Relaxed structures from a DFT study of Sn on In's site next to a vacancy of Zn in InGaZnO4 (P2/m)

They can include metastable forms and reference structures, such as a clean host or a free molecule. Learned potentials proposed many of the starting structures, and made any amorphous part.

A periodic cell (Ga24In23O96SnZn23, charge -1), relaxed in HSE06:
167
Lattice="-9.4983 3.2922 -8.6329 -2.0037 -9.8765 8.6329 -7.7547 6.5843 8.6329" pbc="T T T"
O -11.451 4.941 -5.443
O -8.604 3.301 -5.316
In -10.512 -0.003 -4.344
In -7.627 1.649 -4.308
In -10.504 3.297 -4.309
O -6.648 -0.012 -3.318
O -12.409 3.303 -3.307
O -9.559 -1.664 -3.238
O -9.56 1.648 -3.193
Ga -9.551 -1.654 -1.309
Zn -12.438 -0.008 -1.331
Zn -6.691 -0.013 -1.332
Ga -9.556 1.646 -1.254
Zn -12.455 3.298 -1.316
Zn -6.694 3.297 -1.32
Zn -12.442 6.593 -1.326
Ga -3.799 1.632 -1.244
Ga -9.55 4.953 -1.247
Ga -15.307 8.235 -1.246
O -10.454 -0.014 -1.059
O -4.708 -0.02 -1.052
O -10.462 3.301 -1.051
O -10.459 -3.287 -1.036
O -7.724 -1.646 -0.941
O -13.436 1.632 -0.909
O -7.708 1.64 -0.937
O -13.45 4.956 -0.923
O -3.793 -1.655 0.926
O -9.554 1.644 0.898
O -3.791 1.629 0.928
O -15.295 8.246 0.921
O -9.551 -4.93 0.955
O -6.804 -3.283 1.045
O -9.542 -1.637 0.958
O -1.04 0.001 1.037
O -9.551 4.934 0.952
O -15.283 4.982 0.971
O -12.535 -3.298 1.062
O -12.528 -0.012 1.058
O -6.801 0.003 1.054
O -12.532 3.297 1.063
O -6.795 3.277 1.057
O -12.547 6.599 1.056
Ga -7.715 -4.929 1.248
Ga -13.443 -1.654 1.241
Ga -1.946 -1.651 1.247
Ga -13.442 1.64 1.243
Ga -7.717 1.643 1.227
Ga -13.454 4.948 1.241
Zn -10.562 -6.573 1.324
Zn -10.556 -3.282 1.327
Zn -4.822 -3.298 1.336
Ga -7.712 -1.644 1.274
Zn -10.559 -0.004 1.307
Zn -4.817 -0.013 1.335
Zn -10.561 3.287 1.307
Zn -16.314 6.599 1.334
O -7.699 -4.936 3.2
O -13.447 -1.639 3.192
O -7.695 -1.646 3.216
O -1.966 -1.619 3.198
O -13.415 1.645 3.205
O -7.8 1.671 3.192
O -13.42 4.93 3.197
O -7.722 4.901 3.211
O -13.457 8.235 3.198
O -10.593 -3.256 3.327
O -4.864 -3.282 3.323
O -4.884 0.008 3.323
O -10.589 0.09 3.315
O -10.548 3.191 3.331
O -16.317 3.294 3.254
O -4.857 3.291 3.303
O -16.348 6.605 3.323
O -10.612 6.553 3.321
In -6.756 -6.585 4.337
In -9.627 -4.925 4.311
In -3.87 -4.937 4.301
In -12.5 -3.286 4.311
In -6.751 -3.294 4.334
In -15.382 -1.642 4.322
In -3.886 -1.64 4.323
In -12.509 0 4.326
Sn -9.617 1.621 4.345
In -3.881 1.649 4.311
In -15.388 1.656 4.275
In -12.503 3.287 4.322
In -6.749 3.292 4.319
In -15.383 4.928 4.279
In -9.627 4.929 4.327
In -12.505 6.581 4.319
In -9.614 -1.624 4.379
In -6.769 -0.005 4.39
O -8.693 0.083 5.247
O -8.659 -6.581 5.326
O -2.877 -6.59 5.283
O -14.405 -3.286 5.31
O -8.648 -3.297 5.334
O -2.906 -3.282 5.322
O -14.407 0.018 5.314
O -8.695 3.207 5.314
O -14.4 3.286 5.311
O -5.804 -8.246 5.447
O -11.554 -4.93 5.437
O -11.557 -1.631 5.429
O -17.315 1.663 5.398
O -11.45 1.651 5.426
O -5.807 1.663 5.428
O -11.541 4.91 5.432
O -5.799 -4.942 5.453
O -5.798 -1.651 5.453
Zn -2.931 -6.588 7.259
Zn -8.69 -3.252 7.325
Zn -14.449 0.014 7.31
Ga -17.313 1.658 7.33
Zn -8.691 3.23 7.341
Zn -14.455 3.294 7.302
Zn -8.696 6.578 7.316
Ga -5.799 -4.94 7.397
Ga -11.545 -1.634 7.396
Ga -5.799 -1.633 7.406
Ga -11.529 1.637 7.427
Ga -5.809 1.636 7.394
Ga -11.547 4.911 7.395
O -12.474 0.01 7.542
O -6.714 -6.595 7.591
O -12.479 -3.291 7.581
O -6.701 -3.295 7.597
O -18.212 0.016 7.577
O -12.482 3.28 7.562
O -6.712 3.298 7.565
O -3.958 -8.222 7.701
O -3.95 -4.952 7.704
O -9.716 -4.947 7.716
O -15.468 -1.638 7.688
O -6.577 0.001 7.664
O -15.484 1.655 7.696
O -9.705 4.928 7.693
O -9.777 -1.75 7.794
O -9.763 1.729 7.817
O -5.785 -4.957 9.559
O -5.774 -1.684 9.613
O -11.608 -1.629 9.606
O -11.607 1.636 9.608
O -8.78 -3.326 9.731
O -14.566 0.01 9.671
O -8.774 3.318 9.728
Ga -9.718 -1.64 9.758
Zn -6.86 0.001 9.783
Ga -9.712 1.63 9.775
Ga -3.95 -8.23 9.872
Zn -6.813 -6.595 9.947
Ga -9.706 -4.942 9.877
Ga -15.462 -1.639 9.882
O -8.823 -0.009 9.894
Zn -12.57 -3.284 9.957
Zn -6.814 -3.305 9.954
Zn -12.592 0.002 9.99
O -9.744 -1.705 11.807
O -9.74 1.696 11.805
O -6.852 -3.312 11.949
O -12.631 -0.006 11.973
In -8.767 -0.003 12.766
In -8.767 -3.287 12.923
In -11.624 -1.658 12.931
O -10.662 -3.317 13.962
O -7.823 -4.938 14.067

A periodic cell (Ga24In23O96SnZn23, charge -1), relaxed in DD-r2SCAN (24.7% exact exchange):
167
Lattice="-9.4467 3.2725 -8.5453 -1.9887 -9.8174 8.5453 -7.7065 6.545 8.5453" pbc="T T T"
O -11.385 4.91 -5.386
O -8.555 3.279 -5.261
In -10.451 -0.003 -4.294
In -7.584 1.638 -4.259
In -10.444 3.276 -4.26
O -6.61 -0.013 -3.275
O -12.338 3.282 -3.265
O -9.505 -1.657 -3.197
O -9.505 1.637 -3.153
Ga -9.497 -1.645 -1.281
Zn -12.364 -0.009 -1.304
Zn -6.65 -0.013 -1.304
Zn -12.381 3.276 -1.29
Zn -6.653 3.276 -1.294
Zn -12.367 6.552 -1.299
Ga -9.503 1.635 -1.23
Ga -3.778 1.62 -1.221
Ga -9.495 4.922 -1.223
Ga -15.22 8.186 -1.223
O -10.398 -3.268 -1.015
O -10.393 -0.014 -1.041
O -4.68 -0.021 -1.033
O -10.401 3.28 -1.033
O -7.679 -1.637 -0.927
O -13.361 1.621 -0.895
O -7.665 1.63 -0.924
O -13.374 4.924 -0.909
O -9.493 -4.901 0.949
O -9.484 -1.627 0.95
O -3.768 -1.645 0.922
O -9.495 1.632 0.896
O -3.767 1.617 0.925
O -9.493 4.902 0.947
O -15.204 8.196 0.917
O -6.763 -3.264 1.036
O -12.454 -0.014 1.049
O -6.761 0.002 1.044
O -1.033 0 1.027
O -6.754 3.255 1.049
O -15.193 4.95 0.965
O -12.473 6.557 1.045
O -12.462 -3.279 1.052
O -12.458 3.276 1.053
Ga -7.667 -4.901 1.232
Ga -13.363 -1.646 1.227
Ga -1.932 -1.643 1.233
Ga -13.362 1.629 1.23
Ga -7.669 1.632 1.218
Ga -13.373 4.916 1.227
Zn -10.501 -6.535 1.307
Zn -10.495 -3.263 1.31
Zn -4.793 -3.28 1.317
Ga -7.664 -1.634 1.26
Zn -10.498 -0.005 1.294
Zn -4.79 -0.015 1.32
Zn -10.499 3.266 1.294
Zn -16.219 6.558 1.316
O -7.652 -4.909 3.167
O -13.367 -1.63 3.162
O -7.649 -1.635 3.186
O -1.952 -1.61 3.167
O -13.334 1.633 3.174
O -7.752 1.658 3.165
O -16.217 3.273 3.222
O -13.34 4.899 3.166
O -7.674 4.87 3.18
O -13.376 8.184 3.167
O -4.834 -3.264 3.288
O -10.528 -3.236 3.295
O -4.856 0.006 3.292
O -10.523 0.088 3.287
O -10.484 3.168 3.3
O -4.827 3.27 3.272
O -10.549 6.511 3.288
O -16.251 6.564 3.291
In -15.296 1.645 4.236
In -15.291 4.898 4.242
In -6.714 -6.547 4.296
In -9.569 -4.898 4.27
In -3.846 -4.909 4.261
In -12.425 -3.268 4.272
In -6.709 -3.276 4.293
In -15.29 -1.634 4.283
In -9.556 -1.616 4.347
In -3.861 -1.632 4.283
In -12.434 -0.002 4.287
Sn -9.559 1.61 4.311
In -3.856 1.637 4.272
In -12.428 3.266 4.282
In -6.708 3.271 4.28
In -9.569 4.898 4.287
In -12.43 6.54 4.28
In -6.727 -0.007 4.358
O -2.855 -6.552 5.235
O -8.641 0.082 5.207
O -8.605 -6.543 5.279
O -14.319 -3.268 5.266
O -8.593 -3.281 5.287
O -2.887 -3.264 5.276
O -14.321 0.017 5.268
O -8.641 3.188 5.268
O -14.314 3.265 5.265
O -5.767 -8.198 5.398
O -11.484 -4.902 5.39
O -5.763 -4.915 5.404
O -11.49 -1.623 5.382
O -5.761 -1.647 5.405
O -11.383 1.64 5.379
O -17.214 1.655 5.35
O -5.77 1.655 5.381
O -11.472 4.879 5.385
Zn -2.908 -6.55 7.198
Zn -14.361 0.013 7.249
Zn -14.364 3.274 7.241
Ga -5.763 -4.913 7.331
Zn -8.633 -3.235 7.264
Ga -11.475 -1.624 7.332
Ga -5.766 -1.627 7.341
Ga -17.211 1.649 7.268
Ga -5.776 1.626 7.331
Zn -8.633 3.21 7.278
Ga -11.477 4.88 7.329
Zn -8.64 6.537 7.254
Ga -11.459 1.623 7.36
O -6.671 -6.557 7.523
O -12.401 -3.272 7.514
O -6.657 -3.28 7.529
O -18.102 0.016 7.509
O -12.399 0.009 7.476
O -12.404 3.258 7.495
O -6.668 3.279 7.499
O -3.933 -8.174 7.626
O -9.656 -4.918 7.643
O -3.925 -4.924 7.629
O -15.376 -1.629 7.614
O -6.539 -0.001 7.586
O -15.392 1.645 7.622
O -9.645 4.896 7.618
O -9.714 -1.736 7.713
O -9.7 1.714 7.737
O -5.745 -4.93 9.469
O -5.736 -1.674 9.521
O -11.531 -1.621 9.511
O -11.531 1.625 9.515
O -8.725 -3.307 9.632
O -14.476 0.008 9.573
O -8.719 3.296 9.629
Ga -9.653 -1.631 9.664
Zn -6.817 -0.001 9.688
Ga -9.648 1.618 9.681
Ga -3.921 -8.182 9.771
Zn -6.771 -6.557 9.843
Ga -9.643 -4.914 9.777
Zn -6.771 -3.287 9.85
Ga -15.365 -1.63 9.78
O -8.767 -0.01 9.803
Zn -12.494 -3.266 9.851
Zn -12.515 0 9.881
O -9.683 -1.699 11.688
O -9.679 1.688 11.687
O -6.807 -3.293 11.829
O -12.552 -0.008 11.851
In -8.71 -0.004 12.638
In -8.71 -3.269 12.797
In -11.552 -1.649 12.804
O -10.594 -3.298 13.829
O -7.772 -4.909 13.932

A periodic cell (Ga24In23O96SnZn23, charge -1), relaxed in r2SCAN:
167
Lattice="-9.5138 3.2959 -8.5977 -2.0024 -9.8877 8.5977 -7.7605 6.5918 8.5977" pbc="T T T"
O -11.466 4.945 -5.423
O -8.615 3.303 -5.302
In -10.525 -0.003 -4.317
In -7.637 1.65 -4.287
In -10.518 3.3 -4.288
O -6.657 -0.012 -3.288
O -12.425 3.305 -3.279
O -9.572 -1.67 -3.213
O -9.571 1.649 -3.17
Ga -9.566 -1.657 -1.282
Zn -12.453 -0.007 -1.309
Zn -6.697 -0.012 -1.309
Zn -12.469 3.3 -1.296
Zn -6.701 3.301 -1.3
Zn -12.455 6.597 -1.305
Ga -9.571 1.647 -1.235
Ga -3.807 1.633 -1.224
Ga -9.563 4.958 -1.227
Ga -15.329 8.242 -1.227
O -10.478 -3.292 -1.015
O -10.472 -0.013 -1.043
O -4.718 -0.021 -1.033
O -10.48 3.304 -1.034
O -7.73 -1.649 -0.929
O -13.453 1.635 -0.899
O -7.716 1.642 -0.927
O -13.466 4.958 -0.913
O -9.563 -4.937 0.947
O -3.798 -1.658 0.926
O -9.555 -1.639 0.948
O -9.565 1.644 0.9
O -3.796 1.629 0.927
O -15.315 8.253 0.921
O -6.805 -3.288 1.036
O -12.536 -0.013 1.049
O -6.802 0.002 1.044
O -1.035 -0.001 1.027
O -6.796 3.28 1.05
O -9.562 4.938 0.95
O -15.303 4.984 0.966
O -12.555 6.603 1.047
O -12.544 -3.302 1.052
O -12.54 3.299 1.056
Ga -7.72 -4.937 1.235
Ga -13.456 -1.657 1.231
Ga -1.943 -1.656 1.236
Ga -13.455 1.641 1.234
Ga -7.721 1.644 1.219
Ga -13.466 4.951 1.231
Zn -10.574 -6.582 1.311
Zn -10.568 -3.287 1.315
Zn -4.826 -3.304 1.322
Ga -7.717 -1.646 1.26
Zn -10.572 -0.006 1.298
Zn -4.822 -0.016 1.324
Zn -10.573 3.29 1.298
Zn -16.333 6.603 1.321
O -7.706 -4.944 3.182
O -13.462 -1.642 3.178
O -7.705 -1.647 3.2
O -1.965 -1.622 3.183
O -13.43 1.644 3.19
O -7.802 1.669 3.181
O -16.329 3.296 3.234
O -13.436 4.934 3.182
O -7.727 4.906 3.197
O -13.47 8.243 3.182
O -10.602 -3.259 3.306
O -4.868 -3.287 3.302
O -4.889 0.006 3.304
O -10.598 0.084 3.299
O -10.558 3.193 3.313
O -4.86 3.294 3.284
O -16.366 6.61 3.304
O -10.622 6.559 3.301
In -6.762 -6.594 4.322
In -9.636 -4.932 4.296
In -3.874 -4.944 4.29
In -12.512 -3.291 4.298
In -6.757 -3.299 4.318
In -15.397 -1.646 4.308
In -3.888 -1.643 4.309
In -12.522 -0.002 4.316
Sn -9.625 1.62 4.338
In -3.883 1.649 4.298
In -15.404 1.656 4.265
In -12.515 3.289 4.309
In -6.754 3.294 4.307
In -15.399 4.933 4.271
In -9.636 4.933 4.314
In -12.518 6.587 4.306
In -9.623 -1.627 4.372
In -6.776 -0.006 4.381
O -8.667 -6.589 5.318
O -2.874 -6.599 5.274
O -14.419 -3.292 5.305
O -8.654 -3.304 5.326
O -2.908 -3.287 5.316
O -14.423 0.016 5.309
O -8.701 0.081 5.255
O -8.7 3.213 5.308
O -14.415 3.288 5.306
O -5.808 -8.256 5.435
O -11.564 -4.937 5.425
O -5.804 -4.949 5.44
O -5.802 -1.657 5.441
O -11.57 -1.637 5.419
O -17.336 1.668 5.387
O -11.465 1.651 5.416
O -5.809 1.665 5.418
O -11.553 4.916 5.421
Zn -2.929 -6.596 7.245
Zn -8.696 -3.255 7.312
Zn -14.461 0.011 7.297
Ga -17.334 1.66 7.319
Zn -8.696 3.23 7.328
Zn -14.465 3.297 7.29
Zn -8.702 6.583 7.303
Ga -5.806 -4.946 7.38
Ga -11.554 -1.636 7.383
Ga -5.809 -1.634 7.391
Ga -11.538 1.635 7.411
Ga -5.818 1.634 7.38
Ga -11.559 4.915 7.378
O -12.49 0.009 7.525
O -12.496 3.281 7.546
O -6.721 3.3 7.548
O -6.724 -6.603 7.574
O -12.493 -3.296 7.565
O -6.711 -3.3 7.579
O -18.235 0.014 7.56
O -6.603 -0.001 7.637
O -3.957 -8.232 7.675
O -9.721 -4.952 7.691
O -3.95 -4.958 7.678
O -15.481 -1.643 7.665
O -15.497 1.656 7.671
O -9.71 4.929 7.669
O -9.774 -1.739 7.758
O -9.761 1.716 7.781
O -5.788 -4.963 9.524
O -5.779 -1.685 9.575
O -11.615 -1.632 9.564
O -14.572 0.008 9.626
O -11.614 1.635 9.569
O -8.781 -3.329 9.685
Ga -9.719 -1.642 9.724
Zn -6.865 -0.001 9.749
Ga -9.714 1.628 9.741
O -8.775 3.318 9.683
Ga -3.946 -8.241 9.826
Ga -9.709 -4.948 9.833
Ga -15.472 -1.643 9.834
Zn -6.817 -6.603 9.9
Zn -12.581 -3.289 9.908
Zn -6.818 -3.309 9.907
Zn -12.603 0 9.939
O -8.823 -0.01 9.87
O -9.753 -1.713 11.756
O -9.749 1.702 11.756
O -6.855 -3.316 11.894
O -12.639 -0.008 11.917
In -8.771 -0.004 12.715
In -8.77 -3.293 12.879
In -11.633 -1.661 12.886
O -10.669 -3.322 13.922
O -7.824 -4.944 14.021
